Relaxed structures: I4/mcm CoSn2(110) on P-6m2 WC(10-10)

2 cells of CoSn2(110) on 6 of WC(10-10), with [001] along [0001]; the film is strained by +4.6% and −2.0% in the plane and −0.5% along its normal. The learned potential PET-MAD placed the film on the substrate, for up to three pairs of terminations. DFT then relaxed up to 6 Å on each side of the interface, with the rest of the substrate held and the rest of the film rigid, and the same atoms of each slab alone.

The interface (30 C, 12 Co, 24 Sn and 30 W atoms), relaxed in r2SCAN+rVV10:
96
Lattice="5.6658 0 0 0 8.7147 0 0 0 38.4" pbc="T T F"
W 2.83 0 7.136
W 5.663 0 7.136
W 2.83 2.904 7.136
W 5.663 2.904 7.136
W 2.83 5.809 7.136
W 5.663 5.809 7.136
C 1.413 1.452 7.863
C 4.246 1.452 7.863
C 1.413 4.357 7.863
C 4.246 4.357 7.863
C 1.413 7.262 7.863
C 4.246 7.262 7.863
W 2.831 1.452 9.568
W 5.664 1.452 9.568
W 2.831 4.357 9.568
W 5.664 4.357 9.568
W 2.831 7.262 9.568
W 5.664 7.262 9.568
C 1.411 0 10.424
C 4.244 0 10.424
C 1.411 2.905 10.424
C 4.244 2.905 10.424
C 1.411 5.81 10.424
C 4.244 5.81 10.424
W 0 0 12.098
W 2.833 0 12.098
W 0 2.905 12.098
W 2.833 2.905 12.098
W 0 5.81 12.098
W 2.833 5.81 12.098
C 1.416 1.452 12.936
C 4.249 1.452 12.936
C 1.416 4.357 12.936
C 4.249 4.357 12.936
C 1.416 7.262 12.936
C 4.249 7.262 12.936
W 0.001 1.456 14.598
W 2.834 1.454 14.602
W 0.001 4.36 14.639
W 2.834 4.355 14.639
W 0.001 7.26 14.602
W 2.834 7.258 14.598
C 1.418 0 15.377
C 4.251 0 15.377
C 1.421 2.902 15.492
C 4.248 2.902 15.493
C 1.415 5.812 15.492
C 4.254 5.812 15.492
W 2.835 0.005 17.035
W 0.002 8.709 17.035
W 0.003 2.887 17.161
W 2.835 2.879 17.196
W 0.003 5.836 17.196
W 2.835 5.827 17.161
C 1.414 1.391 17.854
C 4.256 1.392 17.854
C 1.424 7.322 17.855
C 4.247 7.322 17.854
C 1.42 4.357 18.09
C 4.253 4.357 18.09
Co 1.422 0 19.279
Co 4.255 0 19.279
Co 2.837 4.298 19.416
Co 0.004 4.415 19.414
Sn 0.008 1.983 19.876
Sn 2.84 6.732 19.876
Sn 2.843 1.91 20.566
Sn 0.01 6.797 20.564
Sn 2.864 4.861 22.337
Sn 0.033 3.814 22.357
Sn 0.037 0.643 22.624
Sn 2.872 8.03 22.632
Sn 2.867 2.151 23.848
Sn 0.034 6.53 23.852
Co 1.449 4.34 24.68
Co 4.281 4.34 24.674
Co 1.448 8.698 24.674
Co 4.282 8.697 24.68
Sn 0.033 2.162 25.403
Sn 2.866 6.519 25.403
Sn 2.862 0.706 26.87
Sn 2.865 3.622 26.87
Sn 0.029 5.063 26.87
Sn 0.032 7.979 26.87
Sn 0.033 2.163 28.398
Sn 2.866 6.52 28.398
Co 1.449 4.342 28.996
Co 4.281 4.343 28.996
Co 1.448 8.7 28.996
Co 4.282 8.699 28.996
Sn 2.866 2.161 29.858
Sn 0.034 6.518 29.858
Sn 0.031 0.606 31.289
Sn 0.033 3.71 31.283
Sn 2.864 4.963 31.289
Sn 2.866 8.068 31.283

The strained slab of I4/mcm CoSn2(110) alone (12 Co and 24 Sn atoms), relaxed in r2SCAN+rVV10:
36
Lattice="5.6658 0 0 0 8.7147 0 0 0 25.6" pbc="T T F"
Sn 0.095 2.156 6.899
Sn 2.927 6.513 6.899
Co 1.511 4.335 7.806
Co 4.344 4.334 7.805
Co 1.511 8.692 7.805
Co 4.343 8.691 7.806
Sn 2.927 2.155 8.018
Sn 0.095 6.513 8.017
Sn 0.094 0.659 9.856
Sn 0.095 3.652 9.857
Sn 2.927 5.017 9.856
Sn 2.927 8.008 9.856
Sn 2.927 2.155 11.259
Sn 0.095 6.513 11.26
Co 1.511 4.334 12.045
Co 4.343 4.334 12.039
Co 1.51 8.692 12.039
Co 4.344 8.691 12.045
Sn 0.095 2.156 12.769
Sn 2.928 6.513 12.769
Sn 2.924 0.7 14.235
Sn 2.927 3.616 14.236
Sn 0.091 5.057 14.235
Sn 0.094 7.973 14.236
Sn 0.095 2.157 15.764
Sn 2.928 6.514 15.764
Co 1.511 4.336 16.361
Co 4.343 4.337 16.362
Co 1.51 8.694 16.362
Co 4.344 8.693 16.361
Sn 2.928 2.155 17.224
Sn 0.095 6.512 17.224
Sn 0.095 3.704 18.649
Sn 2.928 8.062 18.649
Sn 0.093 0.6 18.654
Sn 2.926 4.957 18.654

The interface (30 C, 12 Co, 24 Sn and 30 W atoms), relaxed in r2SCAN+rVV10:
96
Lattice="5.6658 0 0 0 8.7147 0 0 0 38.4" pbc="T T F"
W 2.83 0 6.513
W 5.663 0 6.513
W 2.83 2.904 6.513
W 5.663 2.904 6.513
W 2.83 5.809 6.513
W 5.663 5.809 6.513
C 1.413 1.452 7.239
C 4.246 1.452 7.239
C 1.413 4.357 7.239
C 4.246 4.357 7.239
C 1.413 7.262 7.239
C 4.246 7.262 7.239
W 2.831 1.452 8.944
W 5.664 1.452 8.944
W 2.831 4.357 8.944
W 5.664 4.357 8.944
W 2.831 7.262 8.944
W 5.664 7.262 8.944
C 1.411 0 9.8
C 4.244 0 9.8
C 1.411 2.905 9.8
C 4.244 2.905 9.8
C 1.411 5.81 9.8
C 4.244 5.81 9.8
W 0 0 11.474
W 2.833 0 11.474
W 0 2.905 11.474
W 2.833 2.905 11.474
W 0 5.81 11.474
W 2.833 5.81 11.474
C 1.416 1.452 12.312
C 4.249 1.452 12.312
C 1.416 4.357 12.312
C 4.249 4.357 12.312
C 1.416 7.262 12.312
C 4.249 7.262 12.312
W 2.834 1.454 13.99
W 5.665 1.454 13.99
W 2.834 4.356 13.99
W 5.665 4.356 13.99
W 2.835 7.262 13.986
W 5.664 7.262 13.986
C 1.417 0.003 14.809
C 1.417 2.905 14.829
C 4.25 2.905 14.834
C 1.417 5.806 14.809
C 4.25 5.816 14.826
C 4.25 8.708 14.827
W 2.85 2.904 16.508
W 5.65 2.904 16.508
W 0.015 5.822 16.491
W 2.819 5.822 16.491
W 0.015 8.701 16.492
W 2.819 8.701 16.492
C 1.417 7.263 17.148
C 4.25 1.434 17.233
C 1.417 1.456 17.195
C 1.417 4.353 17.196
C 4.25 4.377 17.232
C 4.25 7.26 17.333
Sn 4.251 0.164 19.17
Sn 4.251 5.646 19.166
Sn 1.418 1.462 19.367
Sn 1.418 4.354 19.371
Co 2.862 0.665 21.184
Co 5.64 0.664 21.185
Co 2.869 5.15 21.186
Co 5.634 5.152 21.186
Sn 1.42 7.263 21.248
Sn 4.253 2.905 21.446
Sn 1.418 1.438 23.17
Sn 1.418 4.361 23.16
Sn 4.251 5.807 23.225
Sn 4.251 8.709 23.213
Sn 4.253 2.891 24.677
Sn 1.42 7.248 24.677
Co 0.002 0.711 25.407
Co 2.834 0.712 25.401
Co 0.001 5.069 25.401
Co 2.835 5.069 25.407
Sn 1.419 2.891 26.131
Sn 4.252 7.248 26.131
Sn 4.248 1.444 27.564
Sn 4.251 4.341 27.594
Sn 1.415 5.802 27.564
Sn 1.418 8.698 27.594
Sn 1.418 2.923 29.267
Sn 4.251 7.28 29.267
Co 0.008 0.722 29.625
Co 2.825 0.721 29.624
Co 2.841 5.079 29.625
Co 5.658 5.078 29.624
Sn 4.254 2.476 30.879
Sn 1.421 6.833 30.879
Sn 1.419 0.846 31.869
Sn 4.252 5.203 31.869

The strained slab of I4/mcm CoSn2(110) alone (12 Co and 24 Sn atoms), relaxed in r2SCAN+rVV10:
36
Lattice="5.6658 0 0 0 8.7147 0 0 0 26.88" pbc="T T F"
Sn 1.423 0.778 6.576
Sn 4.257 8.694 7.394
Sn 4.257 5.845 7.563
Sn 1.424 3.059 8.203
Co 0.12 0.829 9.214
Co 2.727 0.829 9.213
Co 0.098 4.973 9.291
Co 2.749 4.972 9.291
Sn 1.423 7.235 9.265
Sn 4.257 2.892 9.595
Sn 4.256 0.004 11.189
Sn 4.257 5.814 11.256
Sn 1.423 1.427 11.352
Sn 1.425 4.37 11.41
Sn 4.258 2.905 12.789
Sn 1.425 7.262 12.789
Co 0.007 0.726 13.519
Co 2.839 0.726 13.513
Co 0.006 5.084 13.513
Co 2.84 5.083 13.519
Sn 1.424 2.905 14.243
Sn 4.256 7.263 14.243
Sn 4.253 1.459 15.676
Sn 4.255 4.355 15.706
Sn 1.42 5.816 15.676
Sn 1.423 8.712 15.706
Sn 1.423 2.937 17.379
Sn 4.256 7.294 17.379
Co 0.013 0.736 17.737
Co 2.83 0.735 17.737
Co 2.845 5.093 17.737
Co 5.662 5.092 17.737
Sn 4.259 2.49 18.991
Sn 1.426 6.847 18.991
Sn 1.423 0.86 19.981
Sn 4.256 5.217 19.981

The interface (30 C, 12 Co, 24 Sn and 30 W atoms), relaxed in r2SCAN+rVV10:
96
Lattice="5.6658 0 0 0 8.7147 0 0 0 38.4" pbc="T T F"
W 2.83 0 6.99
W 5.663 0 6.99
W 2.83 2.904 6.99
W 5.663 2.904 6.99
W 2.83 5.809 6.99
W 5.663 5.809 6.99
C 1.413 1.452 7.716
C 4.246 1.452 7.716
C 1.413 4.357 7.716
C 4.246 4.357 7.716
C 1.413 7.262 7.716
C 4.246 7.262 7.716
W 2.831 1.452 9.421
W 5.664 1.452 9.421
W 2.831 4.357 9.421
W 5.664 4.357 9.421
W 2.831 7.262 9.421
W 5.664 7.262 9.421
C 1.411 0 10.277
C 4.244 0 10.277
C 1.411 2.905 10.277
C 4.244 2.905 10.277
C 1.411 5.81 10.277
C 4.244 5.81 10.277
W 0 0 11.951
W 2.833 0 11.951
W 0 2.905 11.951
W 2.833 2.905 11.951
W 0 5.81 11.951
W 2.833 5.81 11.951
C 1.416 1.452 12.79
C 4.249 1.452 12.79
C 1.416 4.357 12.79
C 4.249 4.357 12.79
C 1.416 7.262 12.79
C 4.249 7.262 12.79
W 2.834 1.452 14.466
W 5.665 1.452 14.466
W 2.834 4.357 14.464
W 5.665 4.357 14.464
W 2.834 7.263 14.466
W 5.665 7.263 14.466
C 1.417 0 15.301
C 4.25 0 15.306
C 1.417 2.906 15.292
C 4.25 2.911 15.307
C 1.417 5.809 15.292
C 4.249 5.804 15.307
W 2.847 0 16.972
W 5.652 0 16.972
W 0.015 2.921 16.972
W 2.819 2.921 16.972
W 0.015 5.794 16.972
W 2.819 5.794 16.972
C 1.417 1.453 17.662
C 4.25 1.465 17.707
C 1.417 4.358 17.679
C 1.417 7.263 17.663
C 4.25 7.251 17.706
C 4.25 4.357 17.801
Sn 4.253 2.683 19.635
Sn 4.251 6.04 19.636
Sn 1.42 1.418 19.836
Sn 1.419 7.305 19.837
Sn 1.42 4.362 21.127
Sn 4.253 0.004 21.477
Co -0.001 2.243 21.805
Co 2.842 2.245 21.802
Co 2.84 6.481 21.806
Co 5.663 6.479 21.803
Sn 4.253 4.362 22.615
Sn 1.421 0.005 22.694
Sn 4.255 1.528 24.132
Sn 1.421 2.913 24.085
Sn 1.42 5.812 24.085
Sn 4.253 7.196 24.132
Sn 1.422 0.005 25.576
Sn 4.255 4.362 25.576
Co 0.004 2.183 26.306
Co 2.836 2.184 26.3
Co 0.004 6.541 26.3
Co 2.837 6.54 26.306
Sn 4.254 0.006 27.093
Sn 1.421 4.363 27.093
Sn 1.419 1.482 28.46
Sn 4.251 2.889 28.459
Sn 4.252 5.839 28.46
Sn 1.418 7.246 28.459
Sn 4.252 0.006 30.235
Sn 1.419 4.363 30.235
Co 0.001 2.184 30.505
Co 2.834 2.183 30.503
Co 0.001 6.541 30.503
Co 2.834 6.542 30.505
Sn 1.418 0.007 31.395
Sn 4.25 4.364 31.395

The strained slab of I4/mcm CoSn2(110) alone (12 Co and 24 Sn atoms), relaxed in r2SCAN+rVV10:
36
Lattice="5.6658 0 0 0 8.7147 0 0 0 25.6" pbc="T T F"
Sn 1.426 1.591 6.871
Sn 4.259 2.782 6.871
Sn 4.259 5.948 6.871
Sn 1.426 7.14 6.871
Sn 4.26 0.008 8.355
Sn 1.427 4.365 8.355
Co 0.01 2.187 9.196
Co 2.843 2.187 9.195
Co 0.01 6.544 9.195
Co 2.843 6.544 9.196
Sn 1.427 0.008 9.709
Sn 4.26 4.365 9.709
Sn 4.26 1.477 11.345
Sn 1.427 2.896 11.345
Sn 1.427 5.835 11.345
Sn 4.26 7.254 11.345
Sn 1.428 0.008 12.825
Sn 4.261 4.365 12.825
Co 2.842 2.187 13.55
Co 0.009 6.544 13.55
Co 0.01 2.186 13.556
Co 2.843 6.543 13.556
Sn 4.26 0.009 14.342
Sn 1.427 4.366 14.342
Sn 1.425 1.485 15.709
Sn 4.256 2.892 15.709
Sn 4.258 5.842 15.709
Sn 1.424 7.249 15.709
Sn 4.258 0.009 17.484
Sn 1.425 4.366 17.484
Co 0.007 2.187 17.755
Co 2.84 2.186 17.753
Co 0.007 6.544 17.753
Co 2.84 6.545 17.755
Sn 1.423 0.01 18.644
Sn 4.256 4.367 18.644
